Relaxed surfaces of CaTe (F-43m)

Miller indices refer to the conventional cell with roughly a = 7.0 Å. A slab's termination, or an adsorbate's site, needn't be the most stable one. Unless it was free, the lattice is the bulk crystal's, which may come from another functional.

A (210) slab (20 Ca and 20 Te atoms), relaxed in r2SCAN+rVV10 with the first 18 atoms held:
40
Lattice="8.6275 0 0 -2.8758 12.8611 0 0 0 30.7716" pbc="T T F"
Te 0 1.929 12.235
Te 2.876 8.36 12.235
Ca 5.752 1.286 13.023
Ca 0 7.717 13.023
Te 4.314 3.858 13.811
Te -1.438 10.289 13.811
Ca 1.438 3.215 14.598
Ca 4.314 9.646 14.598
Te 0 5.787 15.386
Te 2.876 12.218 15.386
Ca 5.752 5.144 16.173
Ca 0 11.575 16.173
Te 1.438 1.286 16.961
Te 4.314 7.717 16.961
Ca 7.19 0.643 17.749
Ca 1.438 7.074 17.749
Te 5.752 3.215 18.536
Te 0 9.646 18.536
Te -0.764 4.029 7.463
Ca 6.502 6.643 8.456
Te 3.796 5.083 9.014
Te 6.254 9.8 9.392
Ca 5.991 2.987 9.54
Ca 1.049 3.991 9.84
Ca 3.439 10.436 10.116
Te 4.581 0.161 10.431
Te -1.116 5.7 11.17
Ca -1.25 12.035 11.254
Ca 4.607 6.022 11.744
Ca 2.824 2.733 19.095
Ca 5.714 8.845 19.448
Te 4.308 11.564 20.14
Te 1.882 5.336 20.213
Ca 1.308 11.539 20.533
Ca -1.031 4.706 20.779
Te 2.859 1.141 21.685
Te 5.758 6.888 21.656
Ca 4.278 4.255 22.044
Ca -0.132 0.689 22.062
Te 6.811 2.843 23.015
